Relaxed structures from a DFT study of interstitial F at the threading edge (a-type) dislocation in GaN (P63mc)

They can include metastable forms and reference structures, such as a clean host or a free molecule. Learned potentials proposed many of the starting structures, and made any amorphous part.

The defect in the dipole's cell (FGa340N340, charge -3), relaxed in r2SCAN:
681
Lattice="27.1054 0 -0.0001 1.511 27.6512 -0.0001 0 0 10.3674" pbc="T T T"
Ga 16.192 1.597 -0.001
Ga 22.857 1.588 -0.001
Ga 26.246 1.748 0
Ga 12.822 1.761 -0.001
Ga 2.555 1.935 -0.001
Ga 9.427 1.945 -0.001
Ga 17.884 4.279 -0.001
Ga 21.16 4.267 -0.001
Ga 4.119 4.728 0
Ga 7.868 4.745 0.001
Ga 19.522 7.004 0.001
Ga 22.717 7.027 0
Ga 16.336 7.066 0
Ga 1.943 7.346 -0.001
Ga 10.044 7.394 -0.001
Ga 17.974 9.801 0.004
Ga 21.073 9.768 0.004
Ga 24.163 9.846 0.005
Ga 14.912 9.936 0.004
Ga 27.192 10.039 0.005
Ga 11.897 10.123 0.005
Ga 3.011 10.368 0.001
Ga 8.97 10.407 0.002
Ga 19.519 12.542 0.002
Ga 22.578 12.564 0.002
Ga 16.496 12.688 0.002
Ga 25.587 12.761 0.002
Ga 13.502 12.89 0.004
Ga 1.443 13.051 0.004
Ga 10.527 13.116 0.006
Ga 4.451 13.258 0.006
Ga 7.514 13.278 0.007
Ga 15.076 15.659 0.001
Ga 26.981 15.763 0.002
Ga 12.078 15.856 0.006
Ga 2.896 15.966 0.007
Ga 5.969 16.048 0.008
Ga 9.046 16.007 0.009
Ga 16.724 18.412 0.004
Ga 25.335 18.474 0.005
Ga 13.692 18.598 0.006
Ga 1.278 18.677 0.006
Ga 10.618 18.741 0.008
Ga 4.382 18.79 0.008
Ga 7.506 18.81 0.008
Ga 18.838 21.088 -0.001
Ga 12.32 21.446 0.002
Ga 2.672 21.488 0.002
Ga 9.11 21.541 0.004
Ga 5.898 21.558 0.004
Ga 21.032 23.672 0.016
Ga 17.518 23.879 0.006
Ga 24.553 23.899 0.006
Ga 14.132 24.075 0.001
Ga 27.96 24.101 0.001
Ga 4.203 24.246 0.001
Ga 10.801 24.229 0.001
Ga 7.506 24.288 0.002
Ga 19.347 26.47 0
Ga 22.718 26.472 0
Ga 15.939 26.651 0.002
Ga 26.141 26.657 0.002
Ga 2.446 26.843 0.001
Ga 12.55 26.838 0
Ga 5.836 26.998 -0.001
Ga 9.174 26.995 -0.001
N 17.977 9.81 1.949
N 21.076 9.774 1.948
N 24.168 9.854 1.948
N 27.209 10.049 1.947
N 11.879 10.139 1.95
N 3.035 10.371 1.93
N 8.943 10.412 1.93
N 5.988 10.645 1.908
N 19.525 12.554 1.938
N 22.572 12.576 1.937
N 16.501 12.695 1.943
N 25.582 12.767 1.941
N 13.507 12.906 1.949
N 1.436 13.059 1.942
N 10.531 13.127 1.944
N 4.438 13.285 1.937
N 7.526 13.306 1.937
N 21.036 15.287 1.919
N 18.044 15.415 1.923
N 24.023 15.461 1.922
N 15.077 15.673 1.945
N 26.978 15.772 1.942
N 12.082 15.87 1.948
N 2.89 15.98 1.945
N 9.055 16.022 1.947
N 5.971 16.059 1.947
N 19.585 18.086 1.869
N 22.471 18.108 1.872
N 16.68 18.427 1.942
N 25.374 18.487 1.942
N 13.669 18.612 1.948
N 1.298 18.687 1.946
F 21.025 20.735 1.873
N 18.485 21.137 1.906
N 23.568 21.163 1.904
N 15.409 21.313 1.931
N 26.66 21.357 1.93
N 2.717 21.487 1.95
N 19.521 1.519 1.964
N 16.194 1.579 1.965
N 22.856 1.566 1.965
N 12.818 1.744 1.964
N 26.25 1.726 1.964
N 2.56 1.914 1.966
N 9.422 1.928 1.966
N 5.995 2.091 1.973
N 17.884 4.271 1.961
N 21.162 4.257 1.961
N 24.467 4.332 1.961
N 14.591 4.366 1.962
N 0.724 4.495 1.963
N 11.248 4.534 1.964
N 4.163 4.709 1.971
N 7.823 4.728 1.972
N 19.524 7.004 1.956
N 22.73 7.026 1.956
N 16.325 7.069 1.957
N 25.95 7.142 1.957
N 13.125 7.208 1.958
N 2.089 7.36 1.955
N 9.896 7.412 1.956
N 5.211 7.794 1.957
N 6.78 7.805 1.957
N 14.907 9.947 1.951
N 10.613 18.75 1.951
N 4.391 18.794 1.951
N 7.509 18.814 1.952
N 9.101 21.538 1.955
N 12.275 21.451 1.95
N 5.909 21.551 1.955
N 21.032 23.623 1.992
N 17.483 23.875 1.968
N 24.589 23.893 1.968
N 14.108 24.069 1.96
N 27.984 24.089 1.96
N 4.212 24.229 1.961
N 10.794 24.215 1.961
N 7.506 24.273 1.961
N 19.347 26.444 1.971
N 22.718 26.445 1.971
N 15.931 26.632 1.965
N 26.15 26.633 1.965
N 2.452 26.819 1.963
N 12.545 26.818 1.963
N 5.834 26.973 1.965
N 9.177 26.973 1.966
Ga 17.851 0.652 2.592
Ga 21.192 0.651 2.592
Ga 14.471 0.819 2.592
Ga 24.586 0.817 2.592
Ga 0.891 1.004 2.593
Ga 11.082 1.005 2.593
Ga 4.309 1.177 2.59
Ga 7.679 1.178 2.59
Ga 16.22 3.424 2.592
Ga 19.52 3.363 2.593
Ga 22.828 3.41 2.592
Ga 12.884 3.582 2.592
Ga 26.182 3.56 2.593
Ga 2.481 3.751 2.596
Ga 9.501 3.768 2.596
Ga 5.995 3.968 2.597
Ga 17.91 6.11 2.594
Ga 21.133 6.095 2.594
Ga 14.689 6.206 2.594
Ga 24.37 6.168 2.594
Ga 0.525 6.326 2.593
Ga 11.452 6.37 2.593
Ga 3.815 6.525 2.595
Ga 8.178 6.546 2.596
Ga 19.519 8.84 2.597
Ga 16.403 8.907 2.598
Ga 22.648 8.861 2.597
Ga 13.325 9.047 2.599
Ga 25.754 8.974 2.599
Ga 1.698 9.179 2.6
Ga 10.293 9.238 2.601
Ga 4.61 9.546 2.596
Ga 7.378 9.562 2.595
Ga 17.979 11.642 2.597
Ga 21.056 11.603 2.595
Ga 24.13 11.685 2.596
Ga 14.945 11.789 2.597
Ga 27.15 11.889 2.596
Ga 11.946 11.988 2.598
Ga 3.006 12.189 2.598
Ga 8.973 12.231 2.599
Ga 5.987 12.398 2.599
Ga 19.51 14.373 2.591
Ga 22.574 14.395 2.591
Ga 16.496 14.53 2.593
Ga 25.583 14.6 2.593
Ga 13.521 14.756 2.596
Ga 1.439 14.891 2.597
Ga 10.527 14.959 2.599
Ga 4.447 15.089 2.601
Ga 7.506 15.11 2.601
Ga 21.035 17.084 2.583
Ga 18.05 17.229 2.588
Ga 24.018 17.273 2.589
Ga 15.118 17.523 2.597
Ga 26.947 17.612 2.598
Ga 12.105 17.709 2.598
Ga 2.869 17.805 2.599
Ga 9.048 17.847 2.6
Ga 5.955 17.882 2.6
Ga 16.865 20.277 2.598
Ga 25.196 20.331 2.597
Ga 1.169 20.519 2.59
Ga 13.804 20.452 2.59
Ga 4.328 20.626 2.593
Ga 7.503 20.647 2.595
Ga 10.668 20.585 2.593
Ga 19.125 22.875 2.6
Ga 22.94 22.897 2.599
Ga 15.73 23.123 2.587
Ga 26.35 23.163 2.588
Ga 2.581 23.317 2.59
Ga 12.414 23.283 2.589
Ga 5.87 23.388 2.592
Ga 9.137 23.375 2.591
Ga 21.032 25.511 2.593
Ga 17.592 25.705 2.591
Ga 24.48 25.719 2.591
Ga 14.195 25.9 2.591
Ga 27.897 25.917 2.591
Ga 4.174 26.069 2.591
Ga 7.505 26.118 2.591
Ga 10.83 26.058 2.59
Ga 19.579 19.798 2.676
Ga 22.48 19.822 2.679
N 17.914 6.118 4.548
N 21.127 6.105 4.548
N 14.713 6.21 4.547
N 24.345 6.176 4.546
N 0.444 6.322 4.543
N 11.536 6.362 4.543
N 3.56 6.492 4.524
N 8.439 6.512 4.525
N 19.516 8.835 4.541
N 16.404 8.898 4.542
N 22.641 8.856 4.541
N 13.34 9.033 4.541
N 25.739 8.963 4.539
N 1.662 9.162 4.535
N 10.333 9.219 4.537
N 4.539 9.535 4.507
N 7.453 9.551 4.508
N 17.969 11.623 4.536
N 21.056 11.587 4.534
N 24.138 11.666 4.535
N 14.932 11.766 4.539
N 27.163 11.867 4.536
N 11.94 11.968 4.541
N 3.006 12.183 4.529
N 8.978 12.225 4.531
N 5.99 12.363 4.519
N 19.499 14.343 4.522
N 22.588 14.365 4.521
N 16.473 14.496 4.53
N 25.609 14.567 4.529
N 13.505 14.731 4.54
N 1.454 14.875 4.535
N 10.516 14.944 4.539
N 4.458 15.069 4.534
N 7.499 15.091 4.536
N 21.037 17.036 4.492
N 18.024 17.183 4.511
N 24.046 17.229 4.511
N 15.106 17.498 4.538
N 26.959 17.592 4.536
N 12.094 17.692 4.543
N 2.879 17.79 4.541
N 9.04 17.833 4.543
N 5.956 17.87 4.542
N 19.666 19.787 4.477
N 22.402 19.815 4.48
N 16.862 20.266 4.542
N 25.204 20.326 4.54
N 13.792 20.443 4.546
N 1.182 20.514 4.544
N 4.333 20.623 4.547
N 7.501 20.643 4.548
N 10.66 20.578 4.548
N 17.848 0.678 4.56
N 21.195 0.679 4.559
N 14.469 0.848 4.556
N 24.587 0.852 4.555
N 0.889 1.036 4.556
N 11.083 1.033 4.557
N 4.313 1.21 4.561
N 7.675 1.209 4.561
N 16.221 3.443 4.554
N 19.52 3.383 4.554
N 22.825 3.433 4.553
N 12.893 3.6 4.553
N 26.173 3.584 4.553
N 2.465 3.769 4.56
N 9.517 3.782 4.56
N 5.996 4.033 4.572
N 19.143 22.921 4.566
N 22.926 22.946 4.565
N 15.729 23.141 4.557
N 26.352 23.186 4.556
N 2.583 23.333 4.554
N 12.41 23.295 4.554
N 5.87 23.399 4.553
N 9.135 23.384 4.553
N 21.032 25.54 4.57
N 17.588 25.739 4.558
N 24.484 25.758 4.558
N 14.191 25.929 4.555
N 27.9 25.952 4.555
N 4.178 26.097 4.556
N 7.505 26.137 4.555
N 10.825 26.082 4.556
Ga 4.884 7.708 5.092
Ga 7.11 7.723 5.092
Ga 19.521 1.533 5.182
Ga 16.192 1.596 5.182
Ga 22.856 1.587 5.182
Ga 12.82 1.764 5.183
Ga 26.247 1.751 5.183
Ga 2.556 1.938 5.183
Ga 9.426 1.948 5.183
Ga 5.995 2.126 5.18
Ga 17.884 4.278 5.183
Ga 21.16 4.266 5.183
Ga 24.46 4.343 5.181
Ga 14.597 4.373 5.181
Ga 0.706 4.503 5.179
Ga 11.266 4.538 5.178
Ga 4.12 4.729 5.184
Ga 7.868 4.747 5.184
Ga 19.522 7.003 5.185
Ga 22.717 7.026 5.184
Ga 16.337 7.064 5.184
Ga 25.907 7.138 5.182
Ga 13.169 7.199 5.182
Ga 1.944 7.345 5.183
Ga 10.044 7.394 5.183
Ga 17.975 9.799 5.188
Ga 21.073 9.767 5.188
Ga 24.162 9.844 5.188
Ga 14.91 9.931 5.188
Ga 27.194 10.034 5.189
Ga 11.896 10.122 5.189
Ga 3.011 10.367 5.185
Ga 8.969 10.407 5.185
Ga 5.99 10.566 5.175
Ga 19.52 12.542 5.186
Ga 22.577 12.565 5.186
Ga 16.49 12.677 5.187
Ga 25.593 12.75 5.187
Ga 13.5 12.887 5.187
Ga 1.444 13.048 5.187
Ga 10.526 13.114 5.189
Ga 4.452 13.257 5.189
Ga 7.514 13.277 5.19
Ga 21.037 15.276 5.173
Ga 18.032 15.399 5.184
Ga 24.037 15.445 5.184
Ga 15.071 15.656 5.183
Ga 26.985 15.76 5.183
Ga 12.075 15.854 5.19
Ga 2.899 15.965 5.19
Ga 5.97 16.046 5.192
Ga 9.045 16.006 5.192
Ga 19.595 18.094 5.172
Ga 22.462 18.119 5.171
Ga 16.702 18.42 5.165
Ga 25.354 18.483 5.164
Ga 13.674 18.602 5.188
Ga 1.295 18.68 5.188
Ga 10.61 18.742 5.192
Ga 4.389 18.79 5.191
Ga 7.506 18.81 5.192
Ga 18.606 21.097 5.173
Ga 23.458 21.128 5.174
Ga 15.427 21.31 5.197
Ga 26.646 21.359 5.197
Ga 2.714 21.496 5.189
Ga 9.1 21.545 5.189
Ga 12.277 21.454 5.189
Ga 5.907 21.561 5.189
Ga 21.033 23.634 5.185
Ga 17.498 23.893 5.184
Ga 24.575 23.916 5.185
Ga 14.115 24.092 5.185
Ga 27.978 24.118 5.185
Ga 10.794 24.236 5.185
Ga 4.211 24.253 5.185
Ga 7.506 24.293 5.186
Ga 19.347 26.463 5.181
Ga 22.718 26.466 5.182
Ga 15.934 26.657 5.185
Ga 26.147 26.664 5.185
Ga 12.545 26.845 5.185
Ga 2.451 26.851 5.185
Ga 5.837 27.001 5.183
Ga 9.173 26.999 5.183
N 19.521 1.518 7.148
N 16.194 1.578 7.149
N 22.856 1.565 7.148
N 12.819 1.744 7.148
N 26.25 1.725 7.147
N 2.56 1.913 7.15
N 17.884 4.271 7.145
N 21.162 4.257 7.144
N 24.467 4.331 7.145
N 14.591 4.366 7.146
N 0.724 4.495 7.147
N 11.248 4.534 7.148
N 19.524 7.004 7.14
N 22.73 7.026 7.14
N 16.325 7.068 7.141
N 25.95 7.141 7.141
N 13.124 7.208 7.142
N 2.089 7.359 7.139
N 9.896 7.411 7.14
N 5.211 7.794 7.141
N 6.78 7.805 7.141
N 17.977 9.809 7.133
N 21.076 9.774 7.132
N 14.906 9.947 7.135
N 24.168 9.854 7.132
N 27.209 10.048 7.131
N 11.879 10.139 7.134
N 3.035 10.37 7.114
N 8.943 10.412 7.114
N 5.988 10.645 7.091
N 19.524 12.554 7.122
N 22.573 12.576 7.121
N 16.5 12.694 7.129
N 25.583 12.765 7.126
N 13.507 12.906 7.132
N 1.437 13.059 7.125
N 10.531 13.127 7.128
N 4.439 13.285 7.12
N 7.526 13.306 7.121
N 21.036 15.284 7.095
N 18.04 15.415 7.118
N 24.028 15.46 7.118
N 15.076 15.673 7.128
N 26.979 15.772 7.125
N 12.082 15.87 7.132
N 2.891 15.981 7.129
N 9.055 16.022 7.131
N 5.971 16.059 7.131
N 19.568 18.091 7.091
N 22.49 18.11 7.089
N 16.676 18.428 7.112
N 25.379 18.488 7.11
N 13.668 18.613 7.131
N 1.3 18.688 7.13
N 4.391 18.794 7.135
N 7.509 18.814 7.136
N 10.613 18.75 7.135
N 18.53 21.143 7.121
N 23.522 21.167 7.121
N 15.439 21.302 7.149
N 26.631 21.345 7.148
N 12.284 21.448 7.142
N 2.708 21.485 7.141
N 9.103 21.537 7.142
N 5.907 21.551 7.141
N 14.113 24.065 7.146
N 27.979 24.086 7.145
N 4.21 24.227 7.145
N 10.796 24.214 7.146
N 7.506 24.272 7.146
N 15.932 26.632 7.149
N 26.15 26.633 7.149
N 2.451 26.818 7.147
N 12.546 26.817 7.148
N 5.833 26.972 7.15
N 9.177 26.972 7.15
N 9.422 1.927 7.15
N 5.995 2.091 7.157
N 4.163 4.709 7.155
N 7.823 4.728 7.156
N 21.031 23.608 7.162
N 17.487 23.877 7.152
N 24.584 23.894 7.151
N 19.348 26.442 7.154
N 22.717 26.442 7.154
Ga 19.909 19.941 7.604
Ga 22.147 19.96 7.601
Ga 21.036 17.089 7.741
Ga 17.851 0.651 7.774
Ga 21.192 0.651 7.774
Ga 14.471 0.818 7.776
Ga 24.586 0.817 7.777
Ga 0.89 1.002 7.777
Ga 11.083 1.004 7.777
Ga 4.309 1.176 7.774
Ga 7.679 1.177 7.774
Ga 16.22 3.423 7.776
Ga 19.52 3.363 7.776
Ga 22.828 3.409 7.776
Ga 12.884 3.581 7.776
Ga 26.182 3.56 7.776
Ga 2.48 3.751 7.78
Ga 9.501 3.767 7.78
Ga 5.995 3.968 7.781
Ga 17.91 6.11 7.778
Ga 21.133 6.095 7.778
Ga 14.689 6.206 7.777
Ga 24.37 6.167 7.777
Ga 0.525 6.326 7.777
Ga 11.452 6.37 7.777
Ga 3.815 6.524 7.779
Ga 8.178 6.546 7.78
Ga 19.519 8.84 7.781
Ga 16.403 8.907 7.782
Ga 22.648 8.861 7.781
Ga 13.325 9.047 7.783
Ga 25.754 8.973 7.782
Ga 1.698 9.179 7.784
Ga 10.293 9.238 7.784
Ga 4.61 9.546 7.779
Ga 7.378 9.562 7.779
Ga 17.979 11.642 7.78
Ga 21.056 11.604 7.778
Ga 24.129 11.685 7.779
Ga 14.944 11.789 7.782
Ga 27.151 11.888 7.78
Ga 11.946 11.988 7.781
Ga 3.007 12.189 7.782
Ga 8.973 12.231 7.782
Ga 5.988 12.398 7.783
Ga 19.512 14.376 7.77
Ga 22.573 14.397 7.77
Ga 16.494 14.531 7.777
Ga 25.585 14.6 7.776
Ga 13.521 14.757 7.778
Ga 1.439 14.891 7.779
Ga 10.527 14.959 7.782
Ga 4.447 15.089 7.784
Ga 7.507 15.11 7.785
Ga 18.048 17.247 7.76
Ga 24.02 17.291 7.76
Ga 15.122 17.526 7.771
Ga 26.943 17.615 7.771
Ga 12.106 17.71 7.78
Ga 2.868 17.806 7.782
Ga 9.048 17.848 7.783
Ga 5.955 17.882 7.783
Ga 16.941 20.254 7.771
Ga 25.122 20.306 7.772
Ga 13.823 20.448 7.78
Ga 1.151 20.515 7.78
Ga 4.323 20.625 7.78
Ga 7.503 20.647 7.781
Ga 10.674 20.584 7.78
Ga 19.138 22.891 7.772
Ga 22.927 22.912 7.772
Ga 15.741 23.12 7.771
Ga 26.339 23.159 7.772
Ga 2.576 23.315 7.775
Ga 12.418 23.282 7.774
Ga 5.869 23.388 7.776
Ga 9.138 23.375 7.776
Ga 21.031 25.511 7.769
Ga 17.592 25.706 7.776
Ga 24.479 25.72 7.776
Ga 14.197 25.897 7.776
Ga 27.894 25.915 7.776
Ga 4.173 26.068 7.775
Ga 7.505 26.118 7.775
Ga 10.831 26.057 7.775
N 17.847 0.682 9.742
N 21.196 0.683 9.742
N 14.471 0.843 9.74
N 24.585 0.846 9.74
N 0.887 1.03 9.741
N 11.086 1.028 9.741
N 4.312 1.207 9.745
N 7.676 1.206 9.745
N 16.22 3.444 9.737
N 19.52 3.384 9.737
N 22.826 3.433 9.737
N 12.893 3.599 9.737
N 26.172 3.582 9.737
N 2.464 3.767 9.743
N 9.518 3.78 9.744
N 17.913 6.118 9.732
N 21.127 6.106 9.731
N 14.713 6.21 9.73
N 24.345 6.176 9.73
N 0.444 6.322 9.727
N 11.537 6.362 9.727
N 3.559 6.492 9.708
N 8.44 6.512 9.708
N 19.516 8.836 9.725
N 16.404 8.899 9.725
N 22.642 8.857 9.724
N 13.342 9.036 9.725
N 25.739 8.965 9.723
N 1.66 9.164 9.72
N 10.334 9.219 9.721
N 4.539 9.535 9.691
N 7.453 9.552 9.692
N 17.968 11.624 9.719
N 21.056 11.589 9.718
N 24.139 11.668 9.718
N 14.937 11.774 9.723
N 27.158 11.875 9.721
N 11.942 11.97 9.725
N 3.004 12.185 9.713
N 8.978 12.226 9.715
N 5.989 12.364 9.703
N 19.5 14.342 9.703
N 22.587 14.364 9.703
N 16.489 14.517 9.716
N 25.593 14.589 9.714
N 13.512 14.735 9.724
N 1.448 14.879 9.719
N 10.519 14.947 9.723
N 4.455 15.072 9.718
N 7.5 15.092 9.72
N 21.038 17.003 9.662
N 18.073 17.239 9.694
N 23.999 17.284 9.694
N 15.134 17.505 9.72
N 26.933 17.6 9.718
N 12.108 17.695 9.727
N 2.866 17.793 9.725
N 9.044 17.835 9.727
N 5.952 17.872 9.727
N 20.239 19.854 9.67
N 21.821 19.866 9.668
N 17.094 20.234 9.724
N 24.973 20.291 9.724
N 13.872 20.437 9.734
N 28.209 20.508 9.733
N 4.309 20.623 9.733
N 7.501 20.644 9.733
N 10.686 20.578 9.734
N 19.194 22.921 9.748
N 22.873 22.942 9.747
N 15.763 23.125 9.739
N 26.318 23.168 9.738
N 2.569 23.326 9.737
N 12.425 23.288 9.738
N 5.867 23.396 9.737
N 9.139 23.381 9.737
N 21.032 25.557 9.748
N 17.598 25.728 9.744
N 24.474 25.745 9.743
N 14.2 25.916 9.74
N 27.891 25.939 9.74
N 4.174 26.091 9.74
N 7.505 26.134 9.739
N 10.829 26.076 9.74
N 5.996 4.031 9.756
Ga 4.884 7.708 10.275
Ga 7.11 7.723 10.275
Ga 19.65 18.104 10.321
Ga 22.411 18.124 10.324
Ga 19.521 1.534 10.366
Ga 5.995 2.124 10.364
Ga 24.461 4.343 10.365
Ga 14.596 4.374 10.365
Ga 0.706 4.502 10.362
Ga 11.267 4.537 10.362
Ga 25.907 7.139 10.366
Ga 13.17 7.201 10.366
Ga 5.99 10.567 10.358
Ga 21.037 15.259 10.364
Ga 18.052 15.421 10.359
Ga 24.018 15.467 10.359
Ga 23.221 21.112 10.365
Ga 15.548 21.283 10.357
Ga 26.526 21.332 10.357
